Relaxed surfaces of HgTe4Hf10Be4Si8Ta2 (P2/m)

Miller indices refer to the conventional cell with roughly a = 7.3 Å, b = 3.7 Å, c = 20.5 Å, beta = 95.1°. A slab's termination, or an adsorbate's site, needn't be the most stable one. Unless it was free, the lattice is the bulk crystal's, which may come from another functional.

A (001) slab (8 Be, 20 Hf, 2 Hg, 16 Si, 4 Ta and 8 Te atoms), relaxed in r2SCAN+rVV10:
58
Lattice="3.6518 0 0 0 14.7228 0 0 0 35.4561" pbc="T T F"
Hg 0 0.006 7.316
Te 1.826 1.847 9.997
Te 1.826 5.53 10
Te 1.826 9.204 10.001
Te 1.826 12.887 9.996
Hf 0 0.005 11.536
Hf 0 7.366 11.546
Hf 0 3.683 11.582
Hf 0 11.052 11.582
Be 1.826 1.817 12.383
Be 1.826 5.551 12.38
Be 1.826 9.183 12.381
Be 1.826 12.916 12.383
Si 0 1.807 13.588
Si 0 5.56 13.592
Si 0 9.174 13.59
Si 0 12.927 13.59
Ta 1.826 0.004 14.283
Hf 1.826 3.685 14.292
Ta 1.826 7.366 14.278
Hf 1.826 11.052 14.292
Hf 0 1.836 16.288
Hf 0 5.534 16.294
Hf 0 9.199 16.287
Hf 0 12.896 16.295
Si 1.826 0.001 16.948
Si 1.826 7.363 16.944
Si 1.826 3.689 16.979
Si 1.826 11.051 16.98
Si 1.826 1.842 18.477
Si 1.826 5.529 18.508
Si 1.826 9.202 18.476
Si 1.826 12.89 18.512
Hf 0 3.694 19.168
Hf 0 7.357 19.161
Hf 0 11.054 19.169
Hf 0 14.719 19.162
Hf 1.826 1.845 21.165
Ta 1.826 5.526 21.173
Hf 1.826 9.201 21.164
Ta 1.826 12.887 21.178
Si 0 3.724 21.868
Si 0 7.326 21.866
Si 0 11.079 21.866
Si 0 14.693 21.864
Be 1.826 3.713 23.073
Be 1.826 7.337 23.073
Be 1.826 11.07 23.076
Be 1.826 14.702 23.076
Hf 0 1.847 23.874
Hf 0 5.525 23.92
Hf 0 9.201 23.875
Hf 0 12.887 23.91
Te 1.826 0 25.456
Te 1.826 3.684 25.459
Te 1.826 7.366 25.46
Te 1.826 11.049 25.455
Hg 0 5.524 28.14

A (001) slab (4 Be, 10 Hf, 1 Hg, 8 Si, 2 Ta and 4 Te atoms), relaxed in r2SCAN+rVV10 with the first 16 atoms held:
29
Lattice="3.6518 0 0 0 7.3614 0 0 0 32.9606" pbc="T T F"
Hf 0 0.004 13.799
Hf 0 3.668 13.79
Si 1.826 1.833 14.449
Si 1.826 5.52 14.483
Si 1.826 3.672 15.982
Si 1.826 7.36 16.016
Hf 0 1.827 16.666
Hf 0 5.525 16.675
Hf 1.826 3.674 18.667
Ta 1.826 7.356 18.683
Si 0 1.798 19.371
Si 0 5.552 19.374
Be 1.826 1.811 20.577
Be 1.826 5.54 20.578
Hf 0 3.674 21.381
Hf 0 7.357 21.431
Te 1.826 -0.001 7.505
Te 1.826 3.673 7.505
Hf 0 1.835 9.05
Hf 0 5.517 9.089
Be 1.826 0.022 9.884
Be 1.826 3.65 9.884
Si 0 0.031 11.097
Si 0 3.64 11.095
Ta 1.826 1.835 11.783
Hf 1.826 5.518 11.796
Te 1.826 1.837 22.966
Te 1.826 5.513 22.965
Hg 0 7.353 25.65

A (210) slab (20 Be, 50 Hf, 5 Hg, 40 Si, 10 Ta and 20 Te atoms), relaxed in r2SCAN+rVV10:
145
Lattice="10.3699 0 0 -1.2999 20.4967 0 0 0 27.2144" pbc="T T F"
Si 6.428 6.516 7.338
Si 1.371 6.531 7.377
Si 9.015 9.861 7.535
Hf 9.009 7.217 7.649
Si 3.822 9.775 7.56
Ta 3.845 7.215 7.79
Hf 1.308 9.12 7.793
Hf 6.469 9.128 7.762
Te 8.963 17.779 7.792
Te 3.8 17.854 7.813
Be 9.188 15.487 8.109
Be 3.938 15.567 8.092
Te -0.054 2.893 8.302
Te 5.146 2.856 8.337
Hg 2.4 0.116 8.368
Hf 1.171 16.527 8.431
Hf 6.342 16.515 8.441
Be 0.004 5.225 8.536
Be 5.13 5.193 8.505
Hf 2.569 4.445 8.65
Hf 7.759 4.43 8.684
Si 5.204 11.269 8.839
Si 0.023 11.37 8.779
Hf 2.595 11.76 9.206
Hf 7.812 11.785 9.229
Si 2.525 14.434 9.261
Si 7.761 14.438 9.328
Hf 5.167 13.841 9.492
Ta -0.017 13.882 9.543
Si 3.92 6.218 10.105
Si 9.143 6.249 10.092
Ta 1.347 6.924 10.124
Hf 6.522 6.945 10.123
Hf 3.857 8.918 10.248
Hf 9.046 8.957 10.25
Si 1.25 9.589 10.338
Si 6.435 9.631 10.331
Hg -1.291 20.469 10.68
Be 1.333 15.615 10.822
Be 6.536 15.605 10.835
Hf 3.902 16.412 10.815
Hf 9.086 16.442 10.756
Te 1.328 18.028 10.885
Te 6.476 18.028 10.878
Te 2.601 2.546 11.034
Te 7.783 2.542 11.033
Hf 0.018 4.059 11.098
Hf 5.206 4.059 11.129
Be 2.602 4.919 11.24
Be 7.836 4.928 11.26
Si 2.593 10.984 11.727
Si 7.776 11.018 11.739
Hf -0.012 11.652 11.722
Hf 5.191 11.653 11.776
Hf 2.614 13.654 11.941
Ta 7.8 13.673 11.952
Si -0.008 14.37 12.023
Si 5.226 14.355 12.064
Si 1.287 6.008 12.612
Si 6.528 5.999 12.663
Hf 3.907 6.723 12.716
Ta 9.092 6.71 12.697
Hf 1.311 8.699 12.848
Hf 6.498 8.705 12.864
Si 9.085 9.347 12.896
Si 3.901 9.384 12.927
Be 3.923 15.469 13.417
Be 9.062 15.484 13.367
Hf 6.492 16.332 13.449
Hf 1.315 16.286 13.455
Te 9.092 17.856 13.526
Te 3.893 17.848 13.551
Hg 6.498 20.334 13.607
Te 0.033 2.322 13.663
Te 5.203 2.315 13.689
Hf 7.804 3.838 13.766
Hf 2.611 3.884 13.759
Be 0.003 4.701 13.797
Be 5.234 4.687 13.847
Si 0.025 10.786 14.287
Si 5.211 10.824 14.318
Hf 2.615 11.471 14.367
Hf 7.798 11.466 14.351
Hf 0.019 13.447 14.499
Ta 5.204 13.46 14.517
Si 2.639 14.162 14.602
Si 7.768 14.172 14.551
Si 3.934 5.8 15.192
Si 9.07 5.816 15.151
Hf 1.312 6.516 15.274
Ta 6.495 6.497 15.263
Hf 9.104 8.518 15.438
Hf 3.938 8.518 15.493
Si 1.333 9.186 15.488
Si 6.52 9.153 15.476
Be 6.459 15.243 15.955
Be 1.323 15.252 15.975
Hf 3.907 16.112 16.116
Hf 9.09 16.111 16.086
Te 1.325 17.624 16.18
Te 6.513 17.629 16.182
Te 2.598 2.142 16.329
Te 7.82 2.142 16.336
Hf 0.024 3.759 16.4
Be 2.593 4.556 16.392
Be 7.76 4.565 16.379
Hf 5.21 3.728 16.459
Hg 3.917 20.198 16.534
Si 7.861 10.539 16.883
Si 2.676 10.581 16.877
Hf 5.249 11.213 16.965
Hf 0.069 11.252 16.966
Ta 2.579 13.246 17.091
Hf 7.774 13.226 17.092
Si 5.153 13.922 17.123
Si 0.006 13.952 17.11
Ta 3.943 6.289 17.671
Hf 9.129 6.33 17.723
Si 6.535 5.733 17.886
Si 1.401 5.737 17.953
Hf 1.331 8.411 18.008
Hf 6.484 8.385 17.986
Si 3.903 8.801 18.436
Si 9.092 8.901 18.375
Hf 6.537 15.74 18.531
Hf 1.356 15.726 18.564
Be 3.922 14.945 18.678
Be 9.166 14.978 18.709
Hf 2.755 3.644 18.784
Hf 7.954 3.656 18.773
Hg 1.526 20.054 18.846
Te 3.979 17.278 18.913
Te 9.15 17.315 18.878
Be -0.012 4.603 19.122
Be 5.108 4.684 19.106
Te 0.126 2.316 19.402
Te 5.333 2.391 19.422
Hf 2.618 11.051 19.422
Ta 0.081 12.955 19.425
Hf 7.827 11.043 19.453
Hf 5.287 12.953 19.566
Si 5.281 10.31 19.679
Si 0.103 10.396 19.655
Si 2.555 13.64 19.837
Si 7.868 13.655 19.877

A (21-2) slab (20 Be, 50 Hf, 5 Hg, 40 Si, 10 Ta and 20 Te atoms), relaxed in r2SCAN+rVV10:
145
Lattice="10.3699 0 0 3.9259 20.8236 0 0 0 29.3659" pbc="T T F"
Te 6.401 16.768 7.042
Te 11.587 16.826 7.019
Be 6.61 14.635 7.946
Be 11.73 14.706 7.91
Hf 3.767 15.72 7.994
Hf 8.963 15.701 7.975
Si 11.623 8.983 8.935
Si 6.446 9.059 8.891
Hf 3.9 8.416 9.303
Hf 9.109 8.414 9.336
Si 10.319 13.923 9.339
Si 5.183 13.947 9.398
Hg 6.308 20.391 9.472
Si 3.861 5.785 9.591
Si 9.174 5.808 9.624
Hf 6.441 6.542 9.704
Si 7.822 10.844 9.689
Hf 2.593 13.418 9.715
Ta 1.278 6.577 9.839
Si 2.633 10.765 9.77
Ta 7.776 13.466 9.757
Te 3.899 17.821 9.945
Te 9.098 17.824 9.917
Hf 10.394 11.335 9.995
Hf 5.24 11.364 10.008
Hf 6.507 16.251 10.241
Hf 11.69 16.245 10.307
Be 3.958 15.476 10.543
Be 9.121 15.485 10.522
Be 2.565 4.826 11.074
Be 7.808 4.858 11.091
Hf 5.196 4.135 11.445
Hf 10.374 4.139 11.408
Te 2.599 2.529 11.53
Te 7.746 2.546 11.488
Si 3.864 9.585 11.645
Hf 6.476 8.914 11.748
Si 9.049 9.546 11.663
Hf 11.656 8.877 11.754
Hg 10.359 0.054 12.024
Si 7.785 14.602 12.015
Ta 5.224 13.91 12.131
Hf 10.406 13.893 12.126
Si 13.018 14.597 12.058
Hf 3.956 6.943 12.16
Ta 9.15 6.921 12.167
Si 1.353 6.238 12.337
Si 6.578 6.263 12.317
Hf 7.785 11.902 12.449
Hf 2.618 11.918 12.499
Te 6.514 18.358 12.541
Si 5.203 11.297 12.633
Si 10.391 11.261 12.631
Te 11.682 18.356 12.553
Hf 9.106 16.834 12.883
Hf 3.912 16.872 12.869
Be 6.482 16.03 13.013
Be 11.715 16.032 13.065
Be 5.269 5.304 13.793
Be 10.407 5.287 13.778
Hf 2.641 4.436 13.902
Hf 7.822 4.419 13.87
Te 5.214 2.945 14.21
Te 10.409 2.945 14.206
Si 6.514 9.995 14.195
Si 11.699 10.04 14.213
Hf 3.927 9.37 14.333
Hf 9.11 9.358 14.32
Si 5.189 15.083 14.504
Hf 7.812 14.374 14.647
Si 10.43 15.091 14.556
Hg 7.798 0.485 14.683
Ta 6.526 7.402 14.704
Hf 11.709 7.42 14.719
Ta 12.995 14.391 14.662
Si 9.091 6.702 14.81
Si 3.962 6.711 14.862
Hf 5.225 12.423 15.032
Hf 10.411 12.435 15.046
Si 2.638 11.798 15.171
Si 7.822 11.754 15.153
Te 3.938 18.848 15.156
Te 9.112 18.849 15.16
Hf 6.511 17.357 15.463
Hf 11.699 17.374 15.496
Be 3.882 16.489 15.573
Be 9.115 16.507 15.588
Be 7.807 5.762 16.301
Be 2.669 5.763 16.353
Hf 5.24 4.921 16.497
Hf 10.415 4.959 16.483
Si 3.948 10.497 16.733
Si 9.131 10.532 16.735
Te 2.637 3.435 16.825
Te 7.839 3.437 16.813
Hf 6.534 9.876 16.867
Hf 11.736 9.891 16.916
Si 12.944 15.531 17.049
Si 7.799 15.555 17.029
Ta 3.928 7.883 17.235
Hf 9.115 7.901 17.24
Hf 5.196 14.851 17.206
Ta 10.371 14.873 17.199
Hg 5.237 0.916 17.342
Si 6.503 7.196 17.307
Si 1.366 7.192 17.351
Hf 2.676 12.879 17.618
Hf 7.865 12.917 17.612
Si 5.288 12.208 17.721
Si 10.472 12.248 17.703
Te 6.553 19.264 17.836
Hf 3.956 17.658 17.921
Te 11.776 19.247 17.878
Hf 9.147 17.654 17.958
Be 11.713 16.935 18.275
Be 6.587 16.967 18.292
Be 5.194 6.318 18.823
Be 10.4 6.309 18.844
Hf 2.645 5.543 19.124
Hf 7.831 5.549 19.058
Te 5.252 3.973 19.42
Te 10.423 3.97 19.449
Hf 3.911 10.429 19.358
Hf 9.128 10.459 19.37
Ta 7.874 15.216 19.526
Ta 11.746 8.328 19.609
Si 6.518 11.028 19.596
Hf 6.559 8.375 19.65
Si 11.699 10.95 19.677
Hf 13.081 15.251 19.662
Si 10.348 15.986 19.742
Si 5.291 16.008 19.775
Hg 2.844 1.403 19.894
Si 3.968 7.847 19.968
Si 9.202 7.87 20.026
Hf 10.413 13.379 20.03
Hf 5.252 13.378 20.063
Si 7.899 12.811 20.431
Si 2.705 12.735 20.475
Hf 5.384 6.073 21.371
Hf 10.558 6.092 21.391
Be 2.542 7.159 21.42
Be 7.791 7.087 21.456
Te 2.751 5.026 22.324
Te 7.935 4.968 22.347

A (21-1) slab (20 Be, 50 Hf, 5 Hg, 40 Si, 10 Ta and 20 Te atoms), relaxed in r2SCAN+rVV10:
145
Lattice="10.3699 0 0 -3.8719 20.4975 0 0 0 27.2214" pbc="T T F"
Si 2.549 13.973 7.336
Si -2.498 13.976 7.378
Si 5.133 10.672 7.534
Si -0.052 10.686 7.561
Hf 5.133 13.301 7.643
Te 5.11 2.647 7.818
Te -0.099 2.717 7.801
Hf 2.588 11.359 7.766
Hf 7.808 11.392 7.791
Ta -0.029 13.26 7.791
Be 5.248 4.933 8.101
Be 0.123 5.01 8.116
Te 1.267 17.633 8.33
Te 6.44 17.613 8.309
Hf 2.479 3.971 8.439
Hf 7.652 3.988 8.447
Hg -1.466 20.381 8.373
Be 1.249 15.295 8.5
Be 6.499 15.281 8.541
Hf -1.303 16.056 8.652
Hf 3.876 16.069 8.681
Si 1.334 9.139 8.805
Si 6.514 9.238 8.849
Hf -1.256 8.731 9.221
Hf 3.916 8.724 9.219
Si 3.833 6.061 9.271
Si 9.069 6.069 9.33
Ta 1.289 6.617 9.545
Hf 6.478 6.662 9.501
Ta -2.536 13.568 10.122
Hf 2.643 13.558 10.122
Si 0.039 14.267 10.101
Si 5.265 14.261 10.092
Hf -0.025 11.562 10.244
Si 2.555 10.87 10.328
Si 7.745 10.905 10.342
Hf 5.175 11.562 10.256
Hg 0.013 0.029 10.687
Hf 0.021 4.062 10.763
Hf 5.21 4.088 10.822
Be 2.639 4.883 10.83
Be 7.844 4.898 10.841
Te 2.634 2.471 10.893
Te 7.783 2.473 10.884
Te -1.274 17.951 11.032
Te 3.903 17.958 11.034
Hf 1.329 16.43 11.126
Hf 6.511 16.448 11.102
Be -1.274 15.578 11.237
Be 3.957 15.573 11.262
Hf 1.301 8.837 11.746
Si -1.283 9.475 11.737
Si 3.901 9.517 11.736
Hf 6.496 8.856 11.769
Si 1.3 6.13 12.029
Ta -1.262 6.822 11.957
Hf 3.922 6.846 11.951
Si 6.533 6.146 12.071
Si -2.592 14.486 12.61
Hf 0.024 13.774 12.714
Ta 5.217 13.788 12.698
Si 2.65 14.501 12.664
Si 0.02 11.115 12.913
Si 5.207 11.15 12.912
Hf 2.622 11.801 12.863
Hf 7.798 11.792 12.853
Be -0.001 5.018 13.375
Be 5.229 5.03 13.423
Te 0.029 2.646 13.535
Hf 2.621 4.215 13.463
Hf 7.798 4.167 13.455
Hg 7.798 0.165 13.611
Te 5.199 2.651 13.557
Te 1.325 18.181 13.686
Te 6.525 18.176 13.665
Be 1.354 15.809 13.846
Be 6.495 15.797 13.798
Hf -1.267 16.612 13.758
Hf 3.925 16.66 13.766
Si 1.334 9.712 14.309
Si 6.517 9.677 14.309
Hf -1.268 9.026 14.358
Hf 3.926 9.035 14.369
Ta 6.507 7.039 14.524
Hf 1.329 7.053 14.508
Si 3.946 6.341 14.611
Si 9.073 6.326 14.557
Si 0.054 14.697 15.192
Si 5.191 14.681 15.15
Hf -2.568 13.981 15.27
Ta 2.616 14.005 15.265
Si 7.823 11.31 15.485
Si 2.637 11.352 15.484
Hf 0.053 11.99 15.476
Hf 5.227 11.971 15.453
Be 2.628 5.249 15.985
Be 7.767 5.254 15.959
Hf 0.025 4.397 16.096
Hf 5.213 4.379 16.12
Te 2.628 2.876 16.19
Te 7.821 2.869 16.187
Te -1.28 18.356 16.329
Te 3.941 18.354 16.338
Be -1.285 15.944 16.392
Be 3.88 15.929 16.381
Hf 6.513 16.739 16.399
Hg 5.212 0.3 16.534
Hf 1.333 16.765 16.459
Si 3.979 9.922 16.879
Si -1.201 9.957 16.893
Hf 1.379 9.265 16.977
Hf 6.549 9.265 16.966
Si 1.315 6.56 17.12
Si 6.458 6.566 17.129
Hf -1.289 7.269 17.099
Ta 3.89 7.259 17.099
Ta 0.065 14.21 17.676
Hf 5.246 14.165 17.721
Si 2.654 14.758 17.891
Hf 2.61 12.096 18
Hf 7.808 12.103 18.002
Si -2.48 14.766 17.95
Si 5.21 11.589 18.372
Si 0.019 11.688 18.416
Hf 7.848 4.759 18.54
Hf 2.657 4.771 18.57
Be 0.105 5.532 18.721
Be 5.224 5.546 18.68
Hg 2.819 0.446 18.848
Hf 4.072 16.839 18.775
Hf -1.125 16.856 18.783
Te 0.087 3.194 18.891
Te 5.284 3.214 18.912
Be 1.231 15.817 19.105
Be 6.476 15.894 19.12
Ta 1.382 7.567 19.43
Hf 3.915 9.435 19.431
Te 1.453 18.11 19.42
Te 6.614 18.18 19.404
Hf -1.234 9.468 19.455
Hf 6.591 7.526 19.578
Si 1.406 10.141 19.66
Si 6.591 10.155 19.687
Si 3.852 6.851 19.844
Si -1.195 6.855 19.886

A (211) slab (20 Be, 50 Hf, 5 Hg, 40 Si, 10 Ta and 20 Te atoms), relaxed in r2SCAN+rVV10:
145
Lattice="10.3699 0 0 1.2722 20.8212 0 0 0 27.0496" pbc="T T F"
Be 3.962 16.734 7.514
Be 9.088 16.801 7.48
Te 3.727 19.044 7.467
Te 8.936 19.106 7.49
Si 5.107 12.429 7.815
Si 10.281 12.367 7.777
Hf 1.111 17.7 7.952
Hf 6.313 17.735 7.953
Si 9.01 7.404 8.123
Si 3.94 7.428 8.177
Hf 7.736 12.947 8.184
Hf 2.575 12.957 8.2
Hg 4.988 0.92 8.333
Hf 1.232 8.012 8.508
Si 7.664 15.555 8.509
Te 7.74 3.628 8.642
Te 2.535 3.671 8.611
Si 1.268 10.62 8.645
Si 6.464 10.579 8.561
Hf 10.309 14.906 8.64
Si 2.534 15.539 8.579
Ta 6.424 8.028 8.671
Ta 5.122 14.94 8.705
Hf 3.879 10.021 8.829
Hf 9.036 10.002 8.828
Be 7.708 5.928 9.074
Be 2.595 5.951 9.137
Hf 5.163 5.176 9.15
Hf 10.341 5.154 9.182
Be 1.3 16.493 10.218
Be 6.467 16.508 10.2
Hf 3.851 17.336 10.237
Hf 9.033 17.306 10.286
Si 2.522 11.807 10.524
Si 7.698 11.778 10.504
Hg 2.582 0.503 10.607
Hf 5.118 12.47 10.632
Hf 10.321 12.461 10.643
Te 1.238 18.892 10.557
Te 6.461 18.895 10.577
Si 6.504 6.744 10.821
Si 1.354 6.768 10.812
Ta 3.924 7.442 10.935
Hf 9.103 7.461 10.921
Ta 2.572 14.438 11.072
Hf 7.757 14.427 11.067
Si 5.131 15.123 11.237
Te 5.189 2.989 11.269
Te 10.368 2.983 11.277
Hf 1.275 9.437 11.304
Hf 6.442 9.42 11.274
Si 10.364 15.102 11.272
Hf 2.606 4.471 11.536
Si 3.866 10.045 11.458
Si 9.049 10.08 11.472
Hf 7.787 4.471 11.568
Be 5.181 5.321 11.782
Be 10.411 5.321 11.802
Be 3.83 16.062 12.715
Be 9.06 16.04 12.759
Hf 6.455 16.846 12.901
Hf 1.259 16.89 12.896
Si 5.16 11.282 13.06
Si 10.351 11.313 13.067
Hf 2.572 11.95 13.185
Hf 7.765 11.948 13.202
Te 3.862 18.39 13.179
Te 9.027 18.381 13.199
Si 3.865 6.229 13.28
Si 9.106 6.211 13.33
Hg 0 0 13.525
Ta 1.298 6.912 13.453
Hf 6.486 6.925 13.469
Hf 5.156 13.897 13.581
Ta 10.345 13.91 13.597
Si 2.537 14.61 13.719
Hf 3.877 8.873 13.847
Si 7.777 14.593 13.769
Te 2.615 2.44 13.851
Te 7.78 2.431 13.871
Hf 9.07 8.872 13.864
Si 1.291 9.508 13.983
Si 6.482 9.539 13.99
Hf 5.187 3.975 14.149
Hf 10.383 3.931 14.153
Be 2.582 4.781 14.29
Be 7.812 4.759 14.334
Be 1.231 15.5 15.248
Be 6.461 15.501 15.267
Hf 3.855 16.35 15.482
Hf 9.036 16.35 15.514
Si 2.593 10.741 15.577
Si 7.776 10.776 15.592
Hf 10.367 11.385 15.745
Si 1.278 5.719 15.778
Si 6.511 5.698 15.813
Hf 5.2 11.401 15.775
Te 1.274 17.838 15.773
Te 6.453 17.832 15.781
Hf 3.885 6.394 15.982
Ta 9.07 6.383 15.977
Hf 2.539 13.36 16.128
Ta 7.718 13.379 16.115
Si 5.138 14.077 16.228
Si 10.288 14.053 16.237
Hf 1.321 8.36 16.407
Hf 6.524 8.351 16.418
Hg 9.06 20.318 16.443
Te 5.181 1.926 16.473
Te 10.404 1.929 16.493
Si 3.944 9.043 16.546
Si 9.12 9.014 16.526
Hf 2.609 3.516 16.764
Hf 7.791 3.485 16.813
Be 5.175 4.313 16.849
Be 10.342 4.328 16.832
Be 9.047 14.87 17.913
Hf 6.479 15.646 17.9
Hf 1.301 15.668 17.868
Be 3.934 14.893 17.976
Hf 2.607 10.819 18.222
Hf 7.763 10.8 18.22
Ta 6.52 5.881 18.344
Hf 1.333 5.916 18.41
Si 10.374 10.201 18.405
Ta 5.218 12.793 18.379
Te 3.902 17.193 18.408
Te 9.107 17.15 18.438
Si 3.978 5.266 18.54
Si 9.108 5.282 18.471
Si 5.178 10.242 18.488
Hf 10.41 12.809 18.541
Hg 6.654 19.902 18.716
Hf 9.067 7.864 18.849
Hf 3.906 7.875 18.866
Si 2.632 13.417 18.926
Si 7.702 13.393 18.873
Hf 5.329 3.086 19.097
Hf 10.531 3.121 19.098
Si 6.535 8.392 19.235
Si 1.361 8.454 19.272
Be 7.68 4.087 19.536
Te 2.706 1.715 19.56
Te 7.915 1.777 19.583
Be 2.554 4.02 19.569

A (21-2) slab (20 Be, 50 Hf, 5 Hg, 40 Si, 10 Ta and 20 Te atoms), relaxed in r2SCAN+rVV10:
145
Lattice="10.3699 0 0 3.9259 20.8236 0 0 0 27.0399" pbc="T T F"
Te 2.524 2.686 7.489
Te 7.681 2.748 7.472
Be 2.676 4.992 7.483
Be 7.918 5.059 7.505
Si 9.06 9.339 7.814
Si 3.874 9.443 7.771
Hf 5.068 4.09 7.952
Hf 10.27 4.059 7.952
Si 7.777 14.374 8.116
Hf 6.532 8.84 8.199
Hf 11.692 8.84 8.177
Si 2.717 14.38 8.172
Hg 10.202 0.053 8.334
Si 1.254 6.237 8.512
Si 5.233 11.221 8.548
Hf 10.369 13.781 8.501
Si 6.491 6.252 8.574
Hf 3.896 6.894 8.639
Si 10.412 11.171 8.616
Te 11.682 18.129 8.613
Te 6.517 18.164 8.634
Ta 9.082 6.841 8.705
Ta 5.203 13.765 8.667
Hf 2.65 11.798 8.829
Hf 7.807 11.763 8.812
Be 11.736 15.847 9.126
Be 6.484 15.863 9.064
Hf 3.939 16.626 9.144
Hf 9.116 16.634 9.173
Hf 7.804 4.455 10.239
Be 5.256 5.3 10.214
Be 10.428 5.281 10.204
Hf 2.625 4.49 10.283
Si 6.474 9.979 10.519
Si 11.663 10.019 10.501
Hg 7.81 0.469 10.628
Te 5.193 2.9 10.558
Te 10.419 2.897 10.577
Hf 3.905 9.342 10.634
Hf 9.083 9.314 10.631
Si 5.278 15.047 10.813
Si 10.501 15.027 10.805
Hf 7.875 14.331 10.911
Ta 13.072 14.348 10.93
Ta 6.536 7.345 11.072
Hf 11.716 7.373 11.063
Si 9.092 6.664 11.238
Si 3.954 6.696 11.269
Hf 5.215 12.361 11.268
Hf 10.419 12.365 11.294
Te 3.965 18.805 11.263
Te 9.144 18.809 11.269
Si 2.638 11.747 11.46
Si 7.823 11.709 11.456
Hf 11.749 17.325 11.531
Hf 6.564 17.318 11.557
Be 3.954 16.473 11.773
Be 9.187 16.47 11.795
Be 7.791 5.731 12.716
Be 2.648 5.753 12.753
Hf 5.218 4.903 12.893
Hf 10.415 4.945 12.903
Si 3.939 10.473 13.059
Si 9.126 10.515 13.061
Te 2.618 3.413 13.194
Te 7.817 3.402 13.18
Hf 6.533 9.835 13.187
Hf 11.728 9.852 13.194
Si 7.88 15.582 13.32
Si 13.011 15.562 13.276
Ta 10.447 14.879 13.446
Hg 5.226 0.97 13.52
Hf 5.258 14.867 13.46
Ta 3.931 7.884 13.594
Hf 9.119 7.896 13.579
Si 6.497 7.182 13.72
Si 1.366 7.201 13.764
Hf 2.65 12.911 13.846
Te 11.759 19.351 13.846
Hf 7.844 12.928 13.853
Te 6.561 19.361 13.86
Si 5.252 12.248 13.979
Si 10.438 12.29 13.98
Hf 3.962 17.818 14.137
Hf 9.159 17.861 14.146
Be 6.586 17.032 14.324
Be 11.729 17.01 14.287
Be 5.191 6.293 15.245
Be 10.423 6.29 15.266
Hf 2.628 5.438 15.509
Hf 7.813 5.445 15.483
Si 11.739 11.016 15.58
Si 6.554 11.054 15.584
Hf 3.958 10.398 15.745
Te 5.233 3.954 15.771
Te 10.413 3.958 15.776
Hf 9.163 10.403 15.772
Si 5.285 16.099 15.802
Si 10.423 16.067 15.771
Ta 7.841 15.418 15.967
Hf 13.031 15.391 15.977
Hf 6.503 8.432 16.129
Ta 11.675 8.416 16.11
Si 3.877 7.736 16.235
Si 9.099 7.717 16.227
Hg 2.642 1.471 16.411
Hf 5.295 13.45 16.409
Hf 10.473 13.421 16.406
Si 2.714 12.744 16.539
Si 7.904 12.784 16.521
Te 3.959 19.867 16.463
Te 9.184 19.864 16.482
Be 3.95 17.482 16.835
Be 9.121 17.463 16.826
Hf 6.573 18.308 16.801
Hf 11.752 18.273 16.757
Hf 5.262 6.13 17.867
Hf 10.438 6.137 17.896
Be 2.641 6.916 17.914
Be 7.894 6.9 17.976
Hf 6.57 11 18.228
Hf 11.727 10.965 18.211
Ta 5.296 15.923 18.335
Te 2.695 4.634 18.427
Te 7.86 4.599 18.406
Ta 9.175 8.999 18.372
Si 3.966 11.592 18.424
Hf 10.481 15.869 18.401
Hf 4.008 8.982 18.539
Si 9.144 11.542 18.492
Si 7.886 16.511 18.466
Si 13.123 16.526 18.528
Hg 10.619 1.886 18.706
Hf 7.846 13.923 18.841
Si 6.6 8.389 18.924
Si 11.66 8.384 18.868
Hf 2.686 13.924 18.863
Hf 4.107 18.704 19.088
Hf 9.31 18.673 19.088
Si 5.317 13.424 19.226
Si 10.503 13.32 19.269
Be 6.459 17.705 19.535
Be 11.701 17.772 19.556
Te 6.696 20.015 19.568
Te 11.853 20.078 19.55

A (100) slab (8 Be, 20 Hf, 2 Hg, 16 Si, 4 Ta and 8 Te atoms), relaxed in r2SCAN+rVV10:
58
Lattice="3.6518 0 0 0 20.5379 0 0 0 28.9238" pbc="T T F"
Hf 0 15.806 7.612
Si 1.826 10.559 7.872
Hf 1.826 13.378 7.885
Hf 0 8.59 8.313
Si 0 6.018 8.492
Te 1.826 2.516 8.637
Be 1.826 4.814 8.559
Te 1.826 17.747 8.971
Be 1.826 15.403 9.467
Si 0 14.199 9.637
Hf 0 11.511 9.733
Si 1.826 9.396 9.962
Ta 1.826 6.799 10.266
Hf 0 4.003 10.382
Hg 0 0.008 10.593
Hf 0 16.511 11.11
Ta 1.826 13.755 11.466
Si 1.826 11.112 11.64
Hf 0 8.919 11.851
Be 1.826 4.991 12.147
Si 0 6.2 12.083
Te 1.826 2.637 12.424
Te 1.826 18.229 12.787
Be 1.826 15.846 13.027
Si 0 14.653 13.143
Hf 0 11.942 13.412
Si 1.826 9.764 13.618
Hf 1.826 7.079 13.859
Hf 0 4.343 14.128
Hf 0 16.851 14.796
Hf 1.826 14.116 15.065
Si 1.826 11.43 15.306
Hf 0 9.253 15.512
Si 0 6.541 15.781
Be 1.826 5.349 15.897
Te 1.826 2.965 16.137
Te 1.826 18.557 16.5
Si 0 14.994 16.84
Be 1.826 16.203 16.777
Hf 0 12.275 17.073
Si 1.826 10.082 17.284
Ta 1.826 7.439 17.458
Hf 0 4.683 17.814
Hg 0 0.648 18.331
Hf 0 17.191 18.542
Ta 1.826 14.395 18.658
Si 1.826 11.798 18.962
Hf 0 9.683 19.191
Si 0 6.995 19.287
Be 1.826 5.791 19.457
Te 1.826 3.448 19.953
Te 1.826 18.678 20.287
Si 0 15.176 20.431
Be 1.826 16.38 20.365
Hf 0 12.604 20.611
Hf 1.826 7.816 21.039
Si 1.826 10.635 21.052
Hf 0 5.388 21.312
